Relaxed surfaces of GaTlF6 (R-3)

Miller indices refer to the conventional cell with roughly a = 5.0 Å, c = 14.2 Å. A slab's termination, or an adsorbate's site, needn't be the most stable one. Unless it was free, the lattice is the bulk crystal's, which may come from another functional.

A (2-1-16) slab (42 F, 7 Ga and 7 Tl atoms), relaxed in r2SCAN+rVV10:
56
Lattice="7.4629 0 0 -3.3635 7.9995 0 0 0 25.518" pbc="T T F"
F 2.521 3.909 7.029
F 4.845 5.91 6.988
F -0.609 3.679 7.059
F 0.883 1.575 7.334
Tl 4.71 4.104 7.767
Ga 0.997 3.392 7.866
F 4.464 2.069 8.024
F 2.4 7.629 8.041
F 0.747 4.961 8.868
F -0.287 7.939 8.894
Tl 0.998 0.481 9.231
Ga 4.866 0.55 9.265
F 1.685 2.65 9.407
F 6.558 1.401 9.701
F 4.579 6.456 9.678
F 5.591 4.074 9.768
F 4.136 1.644 10.623
F 3.183 4.524 10.628
F 1.733 7.201 10.62
Tl 1.139 5.166 11.017
Ga 4.894 5.217 11.104
F -0.873 5.966 11.34
F 1.354 0.75 11.381
F 0.265 3.267 11.556
F 5.133 3.917 12.422
F 4.081 6.346 12.355
F 6.477 1.106 12.621
Ga 0.736 1.878 12.759
Tl 4.467 1.878 12.759
F 2.458 2.65 12.897
F 0.438 7.839 13.096
F 1.49 5.41 13.163
F 1.207 0.49 13.962
F 0.117 3.006 14.137
F -1.019 5.791 14.178
Ga 0.677 6.539 14.414
Tl 4.432 6.59 14.501
F 4.799 2.113 14.895
F 3.838 4.555 14.898
F 2.388 7.232 14.89
F 2.377 2.356 15.817
F 0.992 5.3 15.84
F -0.02 7.682 15.75
F -0.213 1.107 16.111
Ga 4.068 3.207 16.253
Tl 0.473 3.276 16.287
F -1.605 3.817 16.624
F -2.639 6.795 16.65
F 4.47 1.687 17.494
F 3.17 4.127 17.477
Ga 0.474 0.364 17.652
Tl 0.861 7.652 17.751
F 0.588 2.181 18.184
F 2.081 0.077 18.459
F 0.726 5.846 18.53
F 3.049 7.847 18.489

A (01-15) slab (60 F, 10 Ga and 10 Tl atoms), relaxed in r2SCAN+rVV10 with the first 30 atoms held:
80
Lattice="8.9887 0 0 -2.7926 9.6233 0 0 0 26.2479" pbc="T T F"
F -0.369 4.101 11.005
F -1.765 8.912 11.005
F 4.095 2.014 11.207
F 2.699 6.826 11.207
F 8.15 1.591 11.755
F 6.753 6.403 11.755
Ga 0.611 2.786 11.939
Ga -0.785 7.597 11.939
F 2.061 3.98 12.123
F 0.664 8.792 12.123
F 6.115 3.557 12.672
F 4.719 8.369 12.672
F 1.591 1.471 12.873
F 0.195 6.282 12.873
Tl 3.709 1.076 13.124
Tl 2.313 5.888 13.124
F 5.827 0.682 13.374
F 4.431 5.494 13.374
F -0.094 3.407 13.576
F -1.49 8.219 13.576
F 3.961 2.984 14.125
F 2.565 7.796 14.125
Ga 5.411 4.179 14.309
Ga 4.014 8.99 14.309
F 8.257 0.561 14.493
F 6.861 5.373 14.493
F 3.323 0.138 15.041
F 1.926 4.95 15.041
F 6.391 2.864 15.243
F 4.994 7.675 15.243
F 0.107 6.789 6.292
F 0.564 4.277 7.511
F 1.753 1.396 7.749
F 3.605 5.148 7.976
Tl -0.02 6.439 8.242
Tl 2.273 3.411 8.306
F -1.343 8.316 8.363
F 4.161 2.426 8.488
F 2.077 7.253 8.601
F 6.103 0.259 8.728
F 7.153 5.354 8.895
F 8.686 0.536 9.128
Ga 1.517 0.273 9.242
F 3.334 0.14 9.548
Ga 3.273 6.197 9.527
F 4.706 7.412 9.597
Ga 4.928 1.214 9.707
F 1.796 4.948 9.745
F 6.326 2.489 9.958
F 1.465 2.051 10.252
F -0.048 6.941 10.346
F 4.369 4.904 10.436
Tl 6.483 4.5 10.736
Tl 4.754 9.312 10.702
F 2.712 9.615 11.074
F 1.914 2.161 15.174
Tl -0.129 2.464 15.546
Tl -1.857 7.276 15.511
F 0.257 6.872 15.811
F 4.673 4.834 15.902
F 5.953 0.102 15.996
F -1.701 9.287 16.289
Ga 2.49 0.939 16.54
F 2.829 6.828 16.502
F 4.084 2.013 16.7
F -0.08 4.364 16.651
Ga 1.352 5.578 16.721
Ga 5.9 1.88 17.006
F 7.721 1.617 17.12
F 6.461 6.422 17.353
F 1.315 1.894 17.52
F 2.548 4.523 17.646
F 0.464 9.35 17.76
F 5.968 3.46 17.885
Tl 2.353 8.365 17.942
Tl 4.645 5.337 18.005
F 1.02 6.628 18.272
F 5.665 0.757 18.499
F 4.062 7.499 18.737
F 4.518 4.987 19.955

A (11-20) slab (30 F, 5 Ga and 5 Tl atoms), relaxed in r2SCAN+rVV10:
40
Lattice="5.5311 0 0 0.9928 7.3965 0 0 0 26.3583" pbc="T T F"
F 1.273 0.641 6.826
F 3.679 2.406 7.125
F 3.519 5.257 7.445
Tl 2.743 0.184 8.06
Ga 3.126 3.663 8.28
F 1.412 4.263 8.706
F 5.434 6.829 8.98
F 2.539 2.108 9.294
F 4.189 4.148 9.707
F 2.501 6.774 9.746
F 5.489 1.61 9.776
Tl 0.549 3.511 10.588
Ga 6.472 7.293 10.583
F 6.224 5.579 11.291
F 3.857 0.435 11.386
F 2.302 3.049 11.714
F 0.914 0.527 12.087
F 4.878 3.129 12.373
F 3.443 5.405 12.383
Tl 2.766 0 13.179
Ga 3.262 3.698 13.179
F 3.081 1.992 13.976
F 1.645 4.268 13.985
F 5.609 6.869 14.271
F 4.222 4.348 14.645
F 2.667 6.961 14.972
F 0.3 1.818 15.067
Ga 0.052 0.103 15.775
Tl 5.975 3.886 15.77
F 4.023 0.623 16.612
F 1.034 5.787 16.582
F 2.335 3.249 16.651
F 3.984 5.289 17.064
F 1.09 0.567 17.379
F 5.112 3.133 17.652
Ga 3.398 3.734 18.078
Tl 3.781 7.213 18.299
F 3.005 2.14 18.913
F 2.845 4.991 19.233
F 5.251 6.756 19.533

A (11-23) slab (60 F, 10 Ga and 10 Tl atoms), relaxed in r2SCAN+rVV10:
80
Lattice="5.5311 0 0 -0.9928 16.7518 0 0 0 25.8324" pbc="T T F"
F -0.713 16.148 6.243
F 4.82 10.123 6.784
F 1.505 1.814 7.272
Ga 0.176 0.583 7.481
F 4.143 1.452 7.514
F 1.483 12.271 7.907
F 4.471 3.993 8.113
Tl -0.205 10.811 8.549
Tl 2.785 2.753 8.843
F 2.368 7.871 8.958
F 1.676 4.847 9.073
F -0.635 16.593 9.116
F 3.824 13.73 9.161
F 3.289 11.171 9.416
Ga 2.243 12.722 9.548
F 0.709 2.6 9.604
F 1.279 14.361 9.583
Ga -0.068 4.361 9.7
F 4.768 6.062 9.771
F 3.042 0.854 9.914
F -0.182 9.081 9.919
F 0.596 11.853 10.179
F 3.9 3.583 10.499
Tl 2.787 6.805 10.577
Tl -0.536 14.918 10.602
F 2.655 12.834 11.383
F 3.141 15.633 11.406
F 0.604 4.473 11.459
F 1.686 9.87 11.64
F 0.952 7.343 11.704
Ga 3.246 0.499 11.772
F 4.903 1.385 11.764
Ga 0.02 8.971 11.784
F 0.615 16.329 11.786
F 3.921 8.085 11.968
F 4.615 10.611 12.011
F 2.338 2.119 12.104
F 3.114 5.461 12.178
F -0.245 13.489 12.156
Tl 0.496 2.862 12.916
Tl 2.766 11.238 12.916
F 3.41 0.264 13.655
F 4.186 3.606 13.728
F 0.245 8.988 13.677
F 0.916 11.865 13.821
F 1.61 14.391 13.865
F 4.916 6.147 14.046
Ga -0.02 13.505 14.048
F 1.621 4.34 14.068
Ga 3.278 5.226 14.06
F 4.579 15.133 14.129
F 3.845 12.606 14.192
F 0.389 1.252 14.373
F 2.39 6.843 14.427
F 2.876 9.643 14.449
Tl 0.536 7.559 15.231
F 2.624 2.142 15.333
Tl 2.744 15.671 15.255
F -0.596 10.624 15.653
F 3.482 4.87 15.918
F 0.182 13.395 15.913
Ga 1.061 1.364 16.132
F 0.763 16.415 16.061
F 0.284 3.125 16.228
F 4.252 8.115 16.25
Ga 3.288 9.754 16.285
F 2.242 11.306 16.417
F 0.635 5.884 16.716
F 1.707 8.746 16.671
F 4.848 0.878 16.76
F 3.163 14.605 16.875
Tl 3.739 2.972 16.989
Tl 0.205 11.665 17.283
F 2.053 1.731 17.72
F 4.048 10.206 17.925
F 2.381 4.272 18.318
Ga 0.817 5.142 18.351
F 5.019 3.911 18.56
F 0.711 12.353 19.048
F 0.713 6.329 19.589

A (11-26) slab (42 F, 7 Ga and 7 Tl atoms), relaxed in r2SCAN+rVV10:
56
Lattice="7.4629 0 0 -3.3635 7.9995 0 0 0 25.2789" pbc="T T F"
F 1.808 7.245 6.127
F 3.434 0.956 7.003
Ga 5.332 0.454 7.347
F 7.226 0.163 7.464
F 5.67 2.229 7.545
F 1.48 3.192 7.512
F 4.334 4.905 7.602
Tl 1.625 1.056 8.026
F -0.311 4.574 9.028
F 4.81 0.141 9.094
Tl 5.055 3.797 9.087
F -1.388 7.218 9.096
Ga 1.324 3.789 9.317
F 2.195 5.439 9.375
F 0.494 2.066 9.54
F 3.003 2.83 9.501
F 3.889 7.72 10.545
F 5.668 2.588 10.743
F 4.889 5.317 10.708
Ga -1.856 7.009 10.927
Tl 1.901 6.985 10.912
F 2.213 0.752 11.176
F 1.221 3.854 11.215
F -0.121 6.332 11.26
F 4.863 0.628 12.29
F 2.61 5.751 12.523
Tl 1.84 2.342 12.639
Ga 5.571 2.342 12.639
F 3.856 3.089 12.589
F -0.177 1.596 12.69
F -2.295 6.933 12.756
F -1.184 4.057 12.989
F 0.436 6.353 14.019
F 2.458 0.831 14.064
F 1.466 3.933 14.103
Tl -1.585 5.699 14.367
Ga 2.171 5.675 14.352
F 5.474 2.096 14.536
F 2.889 7.367 14.571
F 3.89 4.964 14.734
F 3.185 2.619 15.739
F 0.676 1.855 15.778
F -1.88 7.245 15.903
Ga 2.355 0.896 15.962
Tl 6.087 0.888 16.192
F -1.13 4.544 16.184
F 1.704 5.466 16.183
F 3.99 0.111 16.251
Tl 2.054 3.629 17.253
F 5.472 2.456 17.734
F 3.444 7.779 17.677
F 2.199 1.493 17.766
F 3.916 4.522 17.815
Ga -1.653 4.231 17.932
F 0.245 3.729 18.276
F -1.493 5.439 19.152

A (01-15) slab (96 F, 16 Ga and 16 Tl atoms), relaxed in r2SCAN+rVV10 with the first 46 atoms held:
128
Lattice="8.9887 0 0 -2.7926 9.6233 0 0 0 33.3566" pbc="T T F"
F 5.827 0.682 13.374
F 4.431 5.494 13.374
F -0.094 3.407 13.576
F -1.49 8.219 13.576
F 3.961 2.984 14.125
F 2.565 7.796 14.125
Ga 5.411 4.179 14.309
Ga 4.014 8.99 14.309
F 8.257 0.561 14.493
F 6.861 5.373 14.493
F 3.323 0.138 15.041
F 1.926 4.95 15.041
F 6.391 2.864 15.243
F 4.994 7.675 15.243
Tl -0.48 2.469 15.494
Tl -1.876 7.281 15.494
F 1.638 2.075 15.744
F 0.242 6.886 15.744
F 4.706 4.8 15.946
F 3.31 9.611 15.946
F -0.228 4.377 16.494
F -1.624 9.189 16.494
Ga 2.618 0.76 16.678
Ga 1.222 5.571 16.678
F 4.068 1.954 16.862
F 2.672 6.766 16.862
F 8.122 1.531 17.411
F 6.726 6.343 17.411
F 2.202 4.256 17.613
F 0.806 9.068 17.613
Tl 4.32 3.862 17.863
Tl 2.924 8.674 17.863
F 6.438 3.468 18.114
F 5.042 8.279 18.114
F 1.914 1.381 18.315
F 0.517 6.193 18.315
F 5.968 0.958 18.864
F 4.572 5.77 18.864
Ga 7.418 2.153 19.048
Ga 6.022 6.964 19.048
F -0.121 3.347 19.232
F -1.517 8.159 19.232
F 3.934 2.924 19.78
F 2.537 7.736 19.78
F 8.398 0.838 19.982
F 7.002 5.649 19.982
F 0.198 6.773 6.282
F 1.722 1.441 7.737
F 0.497 4.304 7.66
F 3.532 5.165 8.006
Tl -0.036 6.487 8.233
F -1.344 8.34 8.259
Tl 2.228 3.428 8.402
F 4.146 2.469 8.475
F 2.049 7.273 8.691
F 6.034 0.273 8.782
F 7.131 5.398 8.907
F 8.623 0.536 9.047
Ga 1.456 0.274 9.198
F 3.287 0.168 9.514
F 4.702 7.425 9.527
Ga 3.274 6.211 9.573
Ga 4.839 1.272 9.736
F 1.839 4.967 9.886
F 6.283 2.485 10.022
F 1.432 2.042 10.23
F 4.404 4.935 10.447
F -0.086 6.915 10.358
Tl 4.649 9.314 10.62
Tl 6.518 4.515 10.738
F -1.794 8.947 10.866
F -0.355 3.948 10.961
F 5.399 0.084 11.116
F 3.937 2.128 11.179
F 2.83 6.919 11.288
F 8.226 1.444 11.728
F 6.684 6.456 11.744
Ga -0.83 7.578 11.942
Ga 0.604 2.699 11.956
F 2.048 3.887 12.216
F 0.552 8.792 12.158
F 4.739 8.445 12.62
F 6.122 3.584 12.662
F 1.601 1.398 12.86
F 0.175 6.254 12.869
Tl 3.738 1.082 13.11
Tl 2.299 5.868 13.112
Tl 1.541 0.464 20.245
Tl 0.102 5.249 20.247
F 3.665 0.077 20.487
F 2.239 4.934 20.497
F 6.707 2.747 20.694
F 5.297 7.509 20.737
F 1.792 2.444 21.14
F 0.496 7.162 21.199
Ga 3.236 3.632 21.401
Ga 1.878 8.377 21.415
F 4.603 4.887 21.629
F 3.352 9.499 21.613
F -1.783 9.036 22.069
F -0.097 4.203 22.178
F -1.559 6.247 22.241
F 4.195 2.383 22.395
F 2.842 7.007 22.491
Tl 6.311 1.817 22.618
Tl 5.387 6.64 22.737
F 8.425 1.396 22.909
F 1.133 9.039 22.999
F 2.408 4.289 23.126
F 6.545 3.846 23.334
F 2.001 1.364 23.47
Ga -0.999 5.059 23.62
Ga 0.566 0.12 23.784
F 0.553 6.163 23.842
F 5.334 8.53 23.83
Ga 2.384 6.057 24.159
F 4.205 5.795 24.31
F 5.697 0.933 24.45
F 6.795 6.058 24.575
F -1.002 8.682 24.666
F -0.306 3.862 24.881
Tl 1.612 2.904 24.955
F 2.391 7.614 25.097
Tl 1.083 9.468 25.124
F 0.308 1.167 25.351
F 2.118 4.89 25.619
F 3.343 2.027 25.696
F 0.85 9.181 27.074

A (2-1-16) slab (60 F, 10 Ga and 10 Tl atoms), relaxed in r2SCAN+rVV10 with the first 32 atoms held:
80
Lattice="7.4629 0 0 -3.3635 7.9995 0 0 0 30.6681" pbc="T T F"
F 5.185 3.891 12.384
F 4.12 6.329 12.35
F 6.486 1.127 12.505
Ga 0.736 1.878 12.759
Tl 4.467 1.878 12.759
F 2.449 2.63 13.013
F 0.386 7.866 13.134
F 1.451 5.427 13.168
F 1.086 0.598 14.101
F 0.021 3.036 14.067
F -0.977 5.834 14.222
Ga 0.736 6.585 14.476
Tl 4.467 6.585 14.476
F 2.449 7.337 14.73
F 4.814 2.135 14.885
F 3.75 4.573 14.85
F 1.086 5.305 15.818
F 0.021 7.743 15.783
F 2.387 2.541 15.938
Tl 0.368 3.293 16.192
Ga 4.099 3.293 16.192
F -1.651 4.044 16.446
F -0.35 1.28 16.567
F -2.648 6.841 16.601
F 4.449 2.012 17.534
F 3.384 4.451 17.5
F 2.387 7.248 17.655
Ga 0 0 17.909
Tl 3.731 0 17.909
F 1.713 0.751 18.163
F 0.715 3.549 18.318
F -0.35 5.987 18.284
F 2.538 3.88 7.016
F 4.877 5.873 6.963
F -0.574 3.645 7.056
F 0.908 1.536 7.35
Tl 4.733 4.062 7.725
Ga 1.027 3.352 7.873
F 4.483 2.033 8.007
F 2.379 7.577 8.044
F 0.773 4.912 8.885
F -0.255 7.897 8.927
Tl 1.052 0.465 9.269
Ga 4.898 0.538 9.269
F 1.762 2.609 9.397
F 6.598 1.389 9.662
F 5.591 4.064 9.736
F 4.564 6.45 9.673
F 4.165 1.647 10.615
F 3.19 4.501 10.663
F 1.771 7.218 10.652
Tl 1.154 5.192 11.029
Ga 4.906 5.198 11.079
F -0.871 5.967 11.309
F 1.412 0.728 11.434
F 0.34 3.253 11.514
F 6.787 1.151 19.234
F 4.495 6.625 19.154
F 5.706 3.911 19.359
Ga -0.071 4.68 19.589
Tl 3.682 4.686 19.639
F 3.065 2.66 20.016
F 1.645 5.377 20.005
F 4.034 0.232 20.053
F -0.756 5.814 20.932
F 1.6 0.489 21.006
F 0.272 3.427 20.995
F 3.073 7.269 21.271
Ga 3.301 1.341 21.399
Tl -0.317 1.413 21.399
F 5.09 1.981 21.741
F 4.062 4.966 21.783
F 2.456 2.301 22.624
F 0.352 7.845 22.661
Ga 3.808 6.526 22.795
Tl 0.102 5.816 22.943
F 7.29 0.342 23.318
F -2.054 6.233 23.612
F -0.042 4.005 23.705
F 2.297 5.998 23.652
